Relaxed point defects in H2Si5C5 (Cmc21)

Each is one defect in a periodic cell, named by the atoms that it adds and removes. Nearby atoms may have rearranged, and its site needn't be the most stable one. Unless it was free, the lattice is the bulk crystal's, which may come from another functional.

One interstitial C atom (C61H24Si60, charge -1, atomic moments summing to 0.5 μB), loosely relaxed in r2SCAN+rVV10:
145
Lattice="0 0 8.7278 -9.2504 0 0 -4.6252 -17.8067 0" pbc="T T T"
Si -7.708 -14.276 0
Si -7.725 -5.075 0.009
Si -4.643 -5.074 0.009
Si -1.553 -5.07 0.007
Si -7.724 -2.028 0.019
Si -4.645 -2.033 0.031
Si -1.558 -2.027 0.033
C -12.342 -14.28 1.071
C -9.249 -14.273 1.073
C -6.169 -14.286 1.082
C -9.259 -11.217 1.084
C -6.174 -11.221 1.084
C -3.091 -11.218 1.083
C -6.178 -8.15 1.086
C -9.262 -8.148 1.087
C -3.094 -8.147 1.088
C -9.271 -5.075 1.088
C -6.178 -5.077 1.087
C -3.097 -5.078 1.094
C -9.264 -2.043 1.067
C -6.187 -2.046 1.069
C -3.102 -2.05 1.076
H -12.343 -17.033 1.314
H -9.239 -17.029 1.314
H -6.177 -17.041 1.329
H -9.251 -1.133 1.688
H -6.199 -1.135 1.688
H -3.106 -1.14 1.696
Si -12.34 -15.805 2.162
Si -9.246 -15.798 2.159
Si -6.172 -15.813 2.179
Si -12.341 -12.752 2.175
Si -6.172 -12.754 2.179
Si -9.256 -12.75 2.178
Si -9.26 -9.678 2.178
Si -6.177 -9.68 2.178
Si -3.093 -9.679 2.177
Si -9.257 -6.601 2.183
Si -6.187 -6.603 2.183
Si -3.096 -6.606 2.184
Si -9.217 -3.534 2.231
Si -6.234 -3.537 2.231
Si -3.1 -3.546 2.203
C -10.789 -15.767 3.186
C -7.715 -15.789 3.226
C -4.628 -15.785 3.219
C -10.8 -12.754 3.267
C -7.715 -12.756 3.269
C -4.631 -12.755 3.268
C -10.802 -9.682 3.268
C -7.719 -9.689 3.268
C -4.634 -9.684 3.267
C -10.804 -6.61 3.273
C -7.722 -6.624 3.277
C -4.639 -6.613 3.271
C -7.727 -3.561 3.279
C -4.648 -3.546 3.271
C -1.552 -3.537 3.274
H -7.736 -0.875 3.399
H -4.673 -0.796 3.535
H -1.553 -0.791 3.523
H -10.785 -16.7 3.759
H -7.725 -16.707 3.835
H -4.61 -16.695 3.838
Si -7.724 -5.029 4.344
Si -10.801 -14.298 4.357
Si -7.715 -14.294 4.361
Si -4.628 -14.296 4.36
Si -10.801 -11.216 4.358
Si -7.716 -11.218 4.358
Si -4.632 -11.217 4.358
Si -10.802 -8.141 4.362
Si -7.72 -8.143 4.359
Si -4.638 -8.143 4.361
Si -4.646 -5.073 4.369
Si -1.551 -5.067 4.369
Si -4.663 -2.038 4.376
Si -1.547 -2.022 4.376
Si -7.729 -1.311 4.82
H -11.03 -17.292 5.368
C -12.34 -14.312 5.445
C -9.258 -14.295 5.444
C -6.173 -14.296 5.443
C -9.258 -11.219 5.447
C -6.174 -11.221 5.446
C -3.091 -11.225 5.448
C -3.095 -8.15 5.45
C -3.105 -2.044 5.41
C -6.178 -8.154 5.452
C -9.262 -8.148 5.452
C -9.265 -5.07 5.457
C -6.184 -5.088 5.456
C -3.099 -5.077 5.455
C -9.332 -1.96 5.524
C -6.129 -2.013 5.516
C -12.11 -17.395 5.572
H -9.179 -17.03 5.725
H -6.196 -17.043 5.704
H -3.109 -1.134 6.031
H -0.375 -1.181 6.25
H -5.824 -1.256 6.26
Si -12.349 -15.869 6.546
Si -12.34 -12.767 6.536
Si -9.258 -12.753 6.538
Si -6.173 -12.755 6.536
Si -9.26 -9.678 6.541
Si -6.177 -9.682 6.541
Si -3.093 -9.683 6.541
Si -9.262 -6.6 6.542
Si -6.182 -6.61 6.542
Si -3.096 -6.608 6.544
Si -6.19 -3.558 6.546
Si -9.261 -3.53 6.544
Si -9.246 -15.801 6.569
Si -6.175 -15.815 6.553
Si -3.101 -3.537 6.552
C -10.794 -15.779 7.609
C -7.707 -15.777 7.614
C -4.637 -15.796 7.602
C -10.799 -12.751 7.626
C -7.713 -12.75 7.625
C -4.632 -12.756 7.624
C -10.802 -9.681 7.631
C -7.718 -9.684 7.631
C -4.634 -9.685 7.631
C -10.806 -6.61 7.633
C -7.722 -6.614 7.633
C -4.637 -6.614 7.633
C -7.726 -3.547 7.634
C -4.642 -3.543 7.638
C -1.559 -3.535 7.637
H -7.717 -0.804 7.888
H -4.62 -0.789 7.923
H -1.589 -0.783 7.927
H -10.788 -16.689 8.23
H -7.711 -16.691 8.227
H -4.645 -16.707 8.222
Si -10.796 -14.281 8.723
Si -4.631 -14.29 8.719
Si -10.8 -11.215 8.72
Si -7.717 -11.216 8.721
Si -4.633 -11.219 8.72
Si -10.803 -8.14 8.725
Si -7.72 -8.142 8.725
Si -4.637 -8.143 8.726

One interstitial H atom (C60H25Si60, charge +1), loosely relaxed in r2SCAN+rVV10:
145
Lattice="0 0 8.7278 -9.2504 0 0 -4.6252 -17.8067 0" pbc="T T T"
Si -4.627 -14.285 0.004
Si -4.621 -1.998 0
C -9.247 -2.017 1.047
C -6.163 -2.017 1.049
C -3.08 -2.017 1.049
C -12.334 -14.287 1.091
C -9.252 -14.29 1.084
C -6.17 -14.29 1.089
C -9.25 -11.211 1.083
C -6.167 -11.214 1.086
C -3.083 -11.212 1.085
C -9.249 -8.135 1.082
C -6.165 -8.135 1.081
C -3.083 -8.135 1.081
C -9.248 -5.057 1.08
C -6.164 -5.058 1.079
C -3.081 -5.058 1.079
H -12.318 -17.02 1.314
H -9.256 -17.044 1.345
H -6.202 -17.03 1.298
H -9.248 -1.107 1.668
H -6.158 -1.111 1.675
H -3.085 -1.111 1.675
Si -12.273 -15.803 2.17
Si -9.254 -15.811 2.185
Si -6.235 -15.816 2.159
Si -12.319 -12.74 2.171
Si -9.25 -12.741 2.175
Si -6.182 -12.743 2.171
Si -9.25 -9.664 2.176
Si -6.17 -9.665 2.174
Si -3.079 -9.664 2.174
Si -9.248 -6.592 2.173
Si -6.166 -6.593 2.172
Si -3.081 -6.593 2.172
Si -9.247 -3.522 2.177
Si -6.163 -3.522 2.175
Si -3.08 -3.522 2.175
H -4.583 -17.127 3.134
C -4.637 -16.008 3.182
C -7.723 -15.791 3.25
C -10.783 -15.788 3.254
C -4.625 -12.767 3.254
C -10.791 -12.747 3.269
C -7.71 -12.747 3.268
C -10.791 -9.672 3.265
C -7.708 -9.672 3.265
C -4.624 -9.679 3.26
C -10.79 -6.594 3.262
C -7.706 -6.594 3.262
C -4.623 -6.597 3.26
C -7.705 -3.515 3.259
C -4.622 -3.517 3.258
C -1.539 -3.515 3.259
H -7.715 -0.763 3.519
H -4.621 -0.764 3.513
H -1.53 -0.763 3.519
H -10.782 -16.705 3.863
H -7.726 -16.707 3.86
H -4.691 -16.139 4.291
Si -10.78 -14.274 4.362
Si -7.72 -14.276 4.36
Si -10.789 -11.2 4.359
Si -7.712 -11.201 4.359
Si -4.625 -11.191 4.367
Si -10.79 -8.127 4.356
Si -7.708 -8.127 4.356
Si -4.624 -8.129 4.356
Si -7.706 -5.056 4.356
Si -4.622 -5.056 4.354
Si -1.538 -5.056 4.356
Si -7.706 -2.003 4.369
Si -4.622 -1.998 4.363
Si -1.538 -2.003 4.368
Si -4.621 -14.158 4.452
C -12.331 -14.293 5.446
C -6.167 -14.292 5.444
C -6.166 -11.212 5.448
C -3.083 -11.212 5.448
C -9.249 -8.135 5.446
C -6.165 -8.135 5.444
C -3.083 -8.135 5.444
C -9.248 -5.057 5.444
C -6.164 -5.057 5.443
C -3.081 -5.057 5.443
C -9.247 -2.016 5.416
C -6.163 -2.013 5.412
C -3.08 -2.013 5.412
C -9.25 -14.286 5.45
C -9.25 -11.21 5.45
H -12.365 -17.025 5.681
H -9.253 -17.04 5.693
H -6.131 -17.021 5.678
H -9.247 -1.111 6.043
H -6.161 -1.107 6.038
H -3.083 -1.107 6.038
Si -9.251 -15.815 6.545
Si -9.25 -12.741 6.541
Si -9.25 -9.664 6.541
Si -6.167 -9.661 6.541
Si -3.082 -9.661 6.541
Si -9.248 -6.592 6.537
Si -6.166 -6.592 6.536
Si -3.081 -6.592 6.536
Si -9.247 -3.523 6.542
Si -6.163 -3.521 6.539
Si -3.081 -3.521 6.538
Si -12.335 -15.818 6.564
Si -6.166 -15.815 6.565
Si -12.33 -12.729 6.555
Si -6.17 -12.729 6.554
C -10.791 -15.793 7.599
C -7.711 -15.794 7.598
C -4.625 -15.788 7.61
C -10.791 -12.751 7.634
C -7.71 -12.751 7.633
C -4.625 -12.751 7.636
C -10.792 -9.672 7.629
C -7.707 -9.672 7.629
C -4.624 -9.673 7.629
C -10.79 -6.595 7.626
C -7.706 -6.594 7.626
C -4.623 -6.595 7.624
C -7.704 -3.517 7.622
C -4.622 -3.516 7.621
C -1.54 -3.517 7.622
H -7.703 -0.761 7.882
H -4.621 -0.762 7.882
H -1.54 -0.762 7.881
H -10.787 -16.711 8.209
H -7.714 -16.711 8.208
H -4.626 -16.706 8.221
Si -10.788 -14.286 8.723
Si -7.716 -14.286 8.722
Si -10.791 -11.201 8.722
Si -7.709 -11.201 8.722
Si -4.625 -11.201 8.725
Si -10.79 -8.127 8.721
Si -7.708 -8.127 8.721
Si -4.624 -8.127 8.719
Si -7.706 -5.056 8.72
Si -4.622 -5.056 8.718
Si -1.539 -5.056 8.719
Si -7.703 -1.999 8.727
Si -1.54 -1.999 8.727

Si in place of one C atom (C59H24Si61, charge +2), loosely relaxed in r2SCAN+rVV10:
144
Lattice="0 0 8.7278 -9.2504 0 0 -4.6252 -17.8067 0" pbc="T T T"
Si -4.67 -14.294 0.005
Si -10.79 -11.177 0.002
Si -7.71 -11.198 0.005
Si -4.636 -11.192 0.005
Si -10.786 -8.117 0.003
Si -7.703 -8.125 0.005
Si -4.619 -8.124 0.004
Si -7.694 -5.057 0.007
Si -4.607 -5.06 0.007
Si -1.525 -5.053 0.004
Si -7.688 -1.999 0.019
Si -4.61 -2.003 0.015
Si -1.525 -2 0.016
H -6.659 -17.103 1.144
C -6.196 -14.36 1.117
C -12.374 -14.256 1.087
C -9.276 -14.29 1.077
C -9.252 -11.205 1.089
C -6.17 -11.231 1.098
C -3.086 -11.186 1.082
C -9.245 -8.131 1.091
C -6.161 -8.141 1.092
C -3.077 -8.126 1.091
C -9.236 -5.054 1.093
C -6.15 -5.062 1.091
C -3.066 -5.054 1.094
C -9.233 -2.013 1.068
C -6.15 -2.018 1.067
C -3.068 -2.016 1.063
H -9.389 -17.042 1.363
H -9.238 -1.109 1.701
H -6.141 -1.118 1.703
H -3.084 -1.116 1.696
H -13.223 -16.771 2.012
Si -6.507 -15.958 2.076
Si -9.381 -15.796 2.179
Si -6.19 -12.761 2.187
Si -12.332 -12.673 2.18
Si -9.256 -12.727 2.173
Si -9.248 -9.655 2.185
Si -6.168 -9.667 2.187
Si -3.081 -9.643 2.185
Si -9.239 -6.59 2.185
Si -6.157 -6.596 2.185
Si -3.072 -6.586 2.185
Si -9.23 -3.526 2.191
Si -6.146 -3.531 2.187
Si -3.07 -3.522 2.188
Si -12.389 -15.54 2.358
C -10.877 -15.766 3.29
C -7.903 -15.783 3.268
C -10.8 -12.736 3.27
C -7.723 -12.744 3.269
C -4.624 -12.74 3.255
C -10.791 -9.664 3.274
C -7.709 -9.671 3.274
C -4.623 -9.669 3.271
C -10.781 -6.589 3.273
C -7.698 -6.602 3.272
C -4.614 -6.593 3.272
C -7.687 -3.543 3.269
C -4.607 -3.514 3.274
C -1.524 -3.507 3.272
H -7.529 -0.855 3.493
H -4.622 -0.756 3.55
H -1.548 -0.729 3.569
Si -5.001 -16.615 3.663
H -10.902 -16.685 3.894
H -7.939 -16.701 3.877
H -13.233 -17.615 3.959
Si -7.757 -14.258 4.351
Si -10.789 -14.226 4.405
Si -4.566 -14.184 4.415
Si -10.794 -11.182 4.371
Si -7.717 -11.191 4.365
Si -4.63 -11.177 4.375
Si -10.785 -8.118 4.37
Si -7.702 -8.126 4.368
Si -4.621 -8.12 4.369
Si -7.692 -5.073 4.37
Si -4.612 -5.056 4.37
Si -1.527 -5.056 4.372
Si -7.648 -2.057 4.383
Si -4.605 -2.003 4.385
Si -1.523 -2.02 4.398
H -5.878 -16.811 5.279
C -6.172 -14.256 5.406
C -9.211 -2.003 5.41
C -6.133 -2.037 5.447
C -3.062 -2.009 5.434
C -12.316 -14.263 5.494
C -9.26 -14.272 5.469
C -9.254 -11.207 5.46
C -6.172 -11.197 5.452
C -3.09 -11.206 5.46
C -9.243 -8.13 5.456
C -6.161 -8.131 5.456
C -3.078 -8.129 5.455
C -9.235 -5.055 5.456
C -6.152 -5.061 5.459
C -3.069 -5.053 5.456
H -12.286 -17.026 5.732
H -9.337 -17.037 5.675
H -9.19 -1.112 6.058
H -6.157 -1.125 6.064
H -3.07 -1.108 6.068
Si -9.28 -15.818 6.531
Si -6.141 -15.727 6.516
Si -6.174 -12.704 6.545
Si -3.073 -6.588 6.549
Si -12.313 -15.804 6.578
Si -12.341 -12.711 6.577
Si -9.263 -12.726 6.558
Si -9.248 -9.654 6.551
Si -3.083 -9.65 6.552
Si -6.167 -9.65 6.551
Si -9.239 -6.589 6.55
Si -6.156 -6.592 6.551
Si -9.226 -3.523 6.553
Si -6.142 -3.536 6.565
Si -3.067 -3.525 6.558
C -7.694 -15.834 7.521
C -10.79 -15.778 7.632
C -4.636 -15.807 7.586
C -7.714 -12.761 7.636
C -4.647 -12.757 7.649
C -10.79 -9.662 7.635
C -7.706 -9.674 7.64
C -4.626 -9.672 7.638
C -10.781 -6.589 7.636
C -7.698 -6.594 7.639
C -4.614 -6.595 7.638
C -7.691 -3.513 7.639
C -4.604 -3.521 7.642
C -1.52 -3.509 7.632
C -10.805 -12.733 7.654
H -4.612 -0.762 7.898
H -1.518 -0.754 7.9
H -7.693 -0.749 7.912
H -7.671 -16.755 8.122
H -10.787 -16.697 8.241
H -4.681 -16.736 8.178
Si -10.797 -14.264 8.725
Si -7.733 -14.303 8.703

Si in place of one C atom (C59H24Si61, charge +4), loosely relaxed in r2SCAN+rVV10:
144
Lattice="0 0 8.7278 -9.2504 0 0 -4.6252 -17.8067 0" pbc="T T T"
Si -10.779 -14.35 0.021
Si -7.705 -14.333 0.01
Si -4.63 -14.337 0.022
Si -4.659 -11.227 0.004
Si -4.658 -8.124 0.005
Si -7.704 -5.009 0.006
Si -4.627 -5.006 0.019
Si -1.529 -4.998 0.015
Si -7.708 -1.958 0.015
Si -4.623 -1.955 0.017
Si -1.536 -1.951 0.016
C -12.331 -14.32 1.087
C -9.243 -14.317 1.094
C -6.168 -14.311 1.098
C -9.284 -11.23 1.083
C -6.21 -11.242 1.075
C -3.126 -11.232 1.107
C -9.284 -8.123 1.083
C -6.211 -8.11 1.072
C -3.126 -8.123 1.107
C -9.243 -5.037 1.093
C -6.167 -5.041 1.098
C -3.079 -5.033 1.09
C -9.247 -1.987 1.064
C -6.166 -1.988 1.061
C -3.08 -1.983 1.059
H -12.322 -17.072 1.311
H -9.24 -17.069 1.329
H -6.183 -17.064 1.314
H -9.242 -1.08 1.691
H -6.169 -1.082 1.688
H -3.084 -1.077 1.687
Si -9.354 -9.676 2.132
Si -6.436 -9.674 2.052
Si -2.94 -9.678 2.068
Si -12.327 -15.867 2.187
Si -9.243 -15.858 2.199
Si -6.175 -15.861 2.193
Si -12.314 -12.808 2.178
Si -9.264 -12.789 2.174
Si -6.194 -12.786 2.184
Si -9.263 -6.561 2.171
Si -6.196 -6.564 2.18
Si -3.061 -6.544 2.175
Si -9.243 -3.48 2.191
Si -6.171 -3.477 2.19
Si -3.075 -3.473 2.186
C -4.624 -15.858 3.231
C -10.791 -15.821 3.24
C -7.706 -15.821 3.251
C -10.796 -12.772 3.278
C -7.723 -12.773 3.271
C -4.617 -12.819 3.256
C -10.876 -9.676 3.316
C -7.907 -9.676 3.256
C -10.795 -6.58 3.277
C -7.723 -6.577 3.269
C -4.618 -6.541 3.251
C -7.706 -3.493 3.275
C -4.622 -3.47 3.264
C -1.539 -3.494 3.269
H -7.7 -0.742 3.513
H -4.627 -0.723 3.516
H -1.539 -0.742 3.511
H -4.623 -16.78 3.836
H -10.789 -16.733 3.859
H -7.704 -16.73 3.875
Si -5.398 -9.677 3.993
Si -7.808 -11.245 4.312
Si -7.807 -8.105 4.311
Si -4.618 -14.406 4.385
Si -10.79 -14.336 4.371
Si -7.723 -14.329 4.368
Si -10.782 -11.257 4.372
Si -10.783 -8.095 4.371
Si -7.723 -5.015 4.361
Si -1.538 -5.012 4.365
Si -4.617 -4.947 4.382
Si -7.707 -1.959 4.379
Si -1.537 -1.96 4.376
Si -4.621 -1.938 4.383
Si -4.463 -11.596 4.572
Si -4.47 -7.74 4.583
C -6.153 -11.116 5.332
C -6.147 -8.248 5.323
C -6.167 -14.314 5.444
C -6.166 -5.038 5.444
C -9.247 -1.989 5.425
C -6.164 -1.988 5.426
C -3.079 -1.981 5.426
C -12.333 -14.33 5.466
C -9.256 -14.317 5.456
C -9.261 -11.227 5.47
C -9.261 -8.125 5.469
C -3.006 -8.087 5.549
C -9.255 -5.036 5.456
C -3.082 -5.03 5.465
C -3.002 -11.271 5.551
H -12.339 -17.081 5.697
H -9.241 -17.067 5.687
H -6.164 -17.053 5.671
H -3.07 -1.072 6.05
H -9.249 -1.082 6.051
H -6.169 -1.086 6.06
Si -9.26 -12.794 6.541
Si -9.267 -9.675 6.537
Si -9.259 -6.556 6.538
Si -12.33 -15.878 6.575
Si -9.251 -15.857 6.558
Si -6.17 -15.865 6.569
Si -6.159 -12.856 6.581
Si -12.295 -12.844 6.614
Si -6.176 -9.677 6.609
Si -3.078 -9.677 6.584
Si -6.159 -6.481 6.59
Si -3.044 -6.508 6.614
Si -9.25 -3.48 6.553
Si -6.167 -3.467 6.566
Si -3.078 -3.464 6.564
C -10.787 -15.833 7.614
C -7.709 -15.817 7.608
C -4.628 -15.82 7.613
C -7.711 -12.758 7.612
C -4.626 -12.762 7.643
C -7.727 -9.675 7.63
C -4.636 -9.676 7.646
C -7.711 -6.592 7.611
C -4.625 -6.588 7.643
C -7.708 -3.495 7.635
C -4.624 -3.495 7.639
C -1.537 -3.486 7.639
C -10.776 -12.795 7.672
C -10.798 -9.676 7.652
C -10.776 -6.559 7.67
H -7.708 -0.744 7.873
H -4.626 -0.743 7.872
H -1.532 -0.731 7.881
H -10.777 -16.748 8.229
H -7.711 -16.727 8.231
H -4.64 -16.729 8.238
Si -10.793 -11.241 8.71
Si -7.747 -11.24 8.705
Si -10.793 -8.111 8.711
Si -7.747 -8.109 8.705

Si in place of one C atom (C59H24Si61, charge +6), loosely relaxed in r2SCAN+rVV10:
144
Lattice="0 0 8.7278 -9.2504 0 0 -4.6252 -17.8067 0" pbc="T T T"
Si -10.788 -14.367 0.015
Si -7.711 -14.372 0.017
Si -4.624 -14.368 0.024
Si -7.711 -4.976 0.01
Si -4.623 -4.979 0.017
Si -1.538 -4.981 0.009
Si -7.71 -1.933 0.016
Si -4.624 -1.934 0.016
Si -1.54 -1.934 0.015
C -12.331 -14.332 1.09
C -9.25 -14.33 1.09
C -6.17 -14.334 1.093
C -6.161 -11.269 1.073
C -9.241 -11.234 1.104
C -3.096 -11.243 1.106
C -9.24 -8.124 1.104
C -6.159 -8.089 1.074
C -3.096 -8.113 1.105
C -9.249 -5.026 1.088
C -6.169 -5.023 1.091
C -3.08 -5.024 1.089
C -9.25 -1.97 1.061
C -6.167 -1.969 1.059
C -3.082 -1.969 1.059
H -12.328 -17.084 1.304
H -9.247 -17.082 1.312
H -6.17 -17.086 1.305
H -9.248 -1.066 1.693
H -6.168 -1.065 1.69
H -3.085 -1.065 1.691
Si -6.341 -9.679 1.898
Si -2.841 -9.676 1.996
Si -9.273 -9.677 2.127
Si -12.327 -15.89 2.189
Si -9.25 -15.886 2.195
Si -6.173 -15.894 2.192
Si -12.305 -12.83 2.178
Si -9.265 -12.824 2.176
Si -6.186 -12.834 2.181
Si -9.265 -6.528 2.173
Si -6.186 -6.518 2.177
Si -3.053 -6.522 2.175
Si -9.249 -3.454 2.19
Si -6.172 -3.45 2.189
Si -3.076 -3.453 2.186
C -7.709 -15.851 3.245
C -4.624 -15.867 3.232
C -10.792 -15.839 3.241
C -4.625 -12.824 3.246
C -4.625 -6.538 3.241
C -10.793 -12.786 3.278
C -7.717 -12.812 3.267
C -10.787 -9.678 3.295
C -7.667 -9.679 3.312
C -10.791 -6.57 3.276
C -7.716 -6.546 3.264
C -7.708 -3.472 3.271
C -4.624 -3.462 3.262
C -1.541 -3.481 3.269
H -7.704 -0.721 3.507
H -4.628 -0.718 3.502
H -1.542 -0.728 3.503
H -4.62 -16.785 3.846
H -10.789 -16.752 3.862
H -7.713 -16.767 3.859
Si -5.985 -9.676 4.223
Si -10.789 -14.362 4.372
Si -7.722 -14.382 4.379
Si -4.618 -14.428 4.393
Si -7.825 -11.369 4.364
Si -10.787 -11.269 4.35
Si -10.787 -8.083 4.351
Si -7.825 -7.983 4.365
Si -7.722 -4.969 4.37
Si -1.537 -4.988 4.365
Si -4.618 -4.927 4.388
Si -7.71 -1.932 4.379
Si -4.623 -1.923 4.382
Si -1.539 -1.94 4.376
Si -4.532 -11.592 4.529
Si -4.53 -7.757 4.532
C -6.165 -11.162 5.41
C -6.163 -8.197 5.408
C -6.167 -5.026 5.449
C -9.25 -1.97 5.424
C -6.166 -1.97 5.423
C -3.082 -1.968 5.423
C -12.331 -14.337 5.461
C -9.255 -14.335 5.46
C -6.167 -14.332 5.452
C -9.272 -11.234 5.471
C -3.055 -11.229 5.478
C -9.271 -8.123 5.471
C -3.054 -8.128 5.479
C -9.253 -5.023 5.458
C -3.08 -5.022 5.458
H -12.337 -17.085 5.677
H -9.25 -17.084 5.678
H -6.161 -17.069 5.657
H -9.254 -1.066 6.055
H -6.168 -1.07 6.061
H -3.075 -1.064 6.053
Si -9.262 -12.824 6.547
Si -9.262 -9.677 6.539
Si -9.261 -6.528 6.545
Si -12.33 -15.898 6.572
Si -9.254 -15.89 6.563
Si -6.169 -15.901 6.575
Si -12.311 -12.853 6.586
Si -6.166 -12.906 6.617
Si -3.079 -9.676 6.562
Si -3.059 -6.498 6.586
Si -6.166 -6.441 6.618
Si -9.252 -3.453 6.556
Si -6.168 -3.439 6.569
Si -3.079 -3.445 6.562
Si -6.166 -9.676 6.704
C -10.791 -15.844 7.612
C -7.711 -15.845 7.609
C -4.625 -15.84 7.612
C -7.714 -12.781 7.628
C -4.619 -12.778 7.638
C -10.792 -9.678 7.639
C -7.713 -6.576 7.626
C -4.618 -6.578 7.637
C -7.71 -3.476 7.635
C -4.624 -3.48 7.636
C -1.541 -3.476 7.636
C -10.785 -12.788 7.656
C -7.728 -9.678 7.657
C -4.609 -9.678 7.666
C -10.784 -6.568 7.655
H -7.708 -0.725 7.866
H -4.625 -0.729 7.864
H -1.539 -0.723 7.869
H -10.789 -16.754 8.237
H -7.712 -16.756 8.232
H -4.628 -16.75 8.237
Si -7.739 -11.267 8.705
Si -4.611 -11.255 8.717
Si -10.766 -11.244 8.704
Si -10.765 -8.109 8.704
Si -7.739 -8.087 8.705
Si -4.61 -8.098 8.717

Si in place of one C atom (C59H24Si61, charge +5, atomic moments summing to 0.5 μB), loosely relaxed in r2SCAN+rVV10:
144
Lattice="0 0 8.7278 -9.2504 0 0 -4.6252 -17.8067 0" pbc="T T T"
Si -10.787 -14.355 0.02
Si -7.709 -14.351 0.016
Si -4.627 -14.348 0.021
Si -7.708 -4.994 0.008
Si -4.624 -4.996 0.015
Si -1.535 -4.993 0.011
Si -7.707 -1.947 0.014
Si -4.623 -1.948 0.016
Si -1.538 -1.946 0.014
C -12.333 -14.32 1.091
C -9.248 -14.324 1.093
C -6.168 -14.316 1.097
C -6.179 -11.257 1.063
C -9.249 -11.231 1.102
C -3.102 -11.237 1.102
C -9.249 -8.125 1.101
C -6.183 -8.087 1.054
C -3.103 -8.116 1.101
C -9.247 -5.032 1.089
C -6.167 -5.034 1.094
C -3.08 -5.032 1.09
C -9.248 -1.983 1.06
C -6.166 -1.983 1.059
C -3.081 -1.982 1.059
H -12.335 -17.073 1.312
H -9.246 -17.076 1.32
H -6.166 -17.071 1.314
H -9.246 -1.077 1.688
H -6.167 -1.077 1.687
H -3.083 -1.077 1.688
Si -6.335 -9.667 1.939
Si -2.862 -9.677 2.013
Si -9.278 -9.679 2.138
Si -12.331 -15.871 2.191
Si -9.249 -15.872 2.197
Si -6.171 -15.871 2.195
Si -12.311 -12.814 2.182
Si -9.264 -12.811 2.177
Si -6.183 -12.805 2.184
Si -9.263 -6.543 2.172
Si -6.186 -6.543 2.175
Si -3.057 -6.536 2.175
Si -9.247 -3.468 2.19
Si -6.17 -3.467 2.189
Si -3.077 -3.467 2.187
C -10.793 -15.829 3.241
C -7.708 -15.837 3.246
C -4.624 -15.841 3.237
C -4.621 -6.561 3.247
C -10.793 -12.778 3.28
C -7.719 -12.796 3.269
C -4.62 -12.793 3.257
C -10.811 -9.677 3.301
C -7.732 -9.68 3.316
C -10.792 -6.575 3.275
C -7.717 -6.559 3.265
C -7.707 -3.484 3.271
C -4.623 -3.48 3.264
C -1.54 -3.49 3.268
H -7.703 -0.731 3.511
H -4.627 -0.736 3.501
H -1.539 -0.737 3.507
H -7.707 -16.752 3.862
H -4.622 -16.754 3.857
H -10.794 -16.742 3.861
Si -5.879 -9.687 4.15
Si -7.721 -14.361 4.376
Si -4.619 -14.39 4.392
Si -10.791 -14.349 4.373
Si -10.787 -11.263 4.362
Si -7.825 -11.336 4.359
Si -10.785 -8.089 4.358
Si -7.822 -8.021 4.352
Si -7.721 -4.989 4.367
Si -4.617 -4.954 4.386
Si -1.538 -5 4.364
Si -1.538 -1.951 4.374
Si -7.708 -1.946 4.378
Si -4.622 -1.94 4.38
Si -4.5 -11.511 4.52
Si -4.507 -7.808 4.53
C -6.169 -14.318 5.45
C -6.178 -11.159 5.403
C -6.165 -8.213 5.385
C -6.167 -5.036 5.446
C -9.249 -1.983 5.423
C -6.165 -1.985 5.422
C -3.081 -1.982 5.422
C -12.331 -14.326 5.464
C -9.256 -14.326 5.458
C -9.272 -11.231 5.475
C -3.029 -11.243 5.513
C -9.27 -8.124 5.472
C -3.035 -8.117 5.502
C -9.255 -5.03 5.455
C -3.08 -5.03 5.46
H -12.339 -17.078 5.688
H -9.246 -17.076 5.686
H -6.163 -17.059 5.667
H -3.077 -1.074 6.048
H -9.253 -1.077 6.05
H -6.164 -1.083 6.056
Si -9.264 -9.676 6.541
Si -9.262 -6.539 6.543
Si -12.331 -15.879 6.571
Si -9.253 -15.873 6.563
Si -6.168 -15.877 6.571
Si -6.168 -12.871 6.594
Si -12.307 -12.838 6.592
Si -9.263 -12.813 6.551
Si -3.073 -9.678 6.571
Si -6.166 -6.468 6.599
Si -3.056 -6.512 6.588
Si -9.251 -3.468 6.555
Si -6.167 -3.457 6.566
Si -3.079 -3.46 6.562
Si -6.175 -9.681 6.674
C -10.791 -15.835 7.614
C -7.709 -15.829 7.609
C -4.627 -15.827 7.613
C -7.715 -12.774 7.624
C -4.624 -12.768 7.636
C -10.79 -9.676 7.647
C -7.732 -9.675 7.65
C -7.716 -6.58 7.617
C -4.622 -6.583 7.633
C -7.708 -3.488 7.635
C -4.624 -3.491 7.637
C -1.539 -3.485 7.637
C -10.783 -12.788 7.665
C -4.618 -9.676 7.655
C -10.782 -6.568 7.659
H -7.706 -0.736 7.869
H -4.624 -0.739 7.868
H -1.539 -0.732 7.873
H -10.788 -16.748 8.233
H -7.708 -16.741 8.231
H -4.632 -16.737 8.237
Si -7.739 -11.259 8.705
Si -10.77 -11.241 8.709
Si -4.626 -11.244 8.718
Si -10.77 -8.112 8.708
Si -7.74 -8.091 8.701
Si -4.626 -8.106 8.716
